Relaxed structures: Pm-3m SrMg(111) on Fm-3m Au(111)

1 cell of SrMg(111) on 4 of Au(111), with [1-10] along [10-1]; the film is strained by −1.6% and −1.6% in the plane and +0.4% along its normal. The learned potential PET-MAD placed the film on the substrate, for up to three pairs of terminations. DFT then relaxed up to 6 Å on each side of the interface, with the rest of the substrate held and the rest of the film rigid, and the same atoms of each slab alone.

The interface (20 Au, 5 Mg and 5 Sr atoms), relaxed in r2SCAN+rVV10:
30
Lattice="5.8147 0 0 -2.9074 5.0357 0 0 0 35.84" pbc="T T F"
Au 0.001 1.676 6.737
Au 2.909 1.676 6.737
Au -1.452 4.194 6.737
Au 1.455 4.194 6.737
Au 1.454 2.514 9.165
Au 4.361 2.514 9.165
Au 0 5.032 9.165
Au 2.908 5.032 9.165
Au 1.454 0.839 11.536
Au 4.361 0.839 11.536
Au 0 3.357 11.536
Au 2.907 3.357 11.536
Au 0.044 1.683 13.909
Au 2.901 1.69 13.904
Au -1.446 4.188 13.863
Au 1.452 4.169 13.884
Au 2.932 0.002 16.227
Au -1.384 2.469 16.225
Au 2.891 5.009 16.215
Au 2.001 2.722 17.886
Mg -1.424 4.214 18.286
Sr 4.41 0.809 18.995
Mg 1.512 2.423 20.465
Sr -1.423 4.136 21.855
Mg 4.381 0.779 22.776
Sr 1.486 2.451 24.106
Mg -1.416 4.13 25.454
Sr 4.394 0.77 26.582
Mg 1.486 2.45 27.594
Sr -1.423 4.128 29.038

The strained slab of Pm-3m SrMg(111) alone (5 Mg and 5 Sr atoms), relaxed in r2SCAN+rVV10:
10
Lattice="5.8147 0 0 -2.9074 5.0357 0 0 0 24" pbc="T T F"
Mg -1.455 4.105 6.8
Sr 4.353 0.752 7.563
Mg 1.444 2.432 8.551
Sr -1.462 4.108 10.059
Mg 4.351 0.751 11.169
Sr 1.444 2.429 12.333
Mg -1.458 4.107 13.681
Sr 4.352 0.748 14.809
Mg 1.444 2.428 15.821
Sr -1.466 4.105 17.265

The interface (20 Au, 5 Mg and 5 Sr atoms), relaxed in r2SCAN+rVV10:
30
Lattice="5.8147 0 0 -2.9074 5.0357 0 0 0 35.84" pbc="T T F"
Au 0.001 1.676 7
Au 2.909 1.676 7
Au -1.452 4.194 7
Au 1.455 4.194 7
Au 1.454 2.514 9.428
Au 4.361 2.514 9.428
Au 0 5.032 9.428
Au 2.908 5.032 9.428
Au 1.454 0.839 11.799
Au 4.361 0.839 11.799
Au 0 3.357 11.799
Au 2.907 3.357 11.799
Au 2.863 1.642 14.097
Au 0.06 1.65 14.102
Au -1.438 4.258 14.116
Au 1.468 4.192 14.437
Au 4.359 2.506 16.123
Au 3.01 0.039 17.207
Au 0.056 0.051 17.178
Au 1.518 2.612 17.172
Sr -1.371 2.602 18.853
Mg 1.529 0.919 19.328
Sr 1.508 4.287 20.575
Mg -1.429 2.62 22.152
Sr 1.479 0.943 23.051
Mg 1.481 4.301 24.35
Sr -1.426 2.618 25.502
Mg 1.486 0.941 26.916
Sr 1.485 4.3 27.964
Mg -1.423 2.622 28.804

The strained slab of Pm-3m SrMg(111) alone (5 Mg and 5 Sr atoms), relaxed in r2SCAN+rVV10:
10
Lattice="5.8147 0 0 -2.9074 5.0357 0 0 0 24" pbc="T T F"
Sr -1.436 2.62 6.7
Mg 1.465 0.944 8.178
Sr 1.475 4.297 9.225
Mg -1.426 2.615 10.285
Sr 1.479 0.94 11.697
Mg 1.485 4.297 12.835
Sr -1.422 2.614 13.987
Mg 1.49 0.937 15.401
Sr 1.489 4.296 16.449
Mg -1.42 2.618 17.289
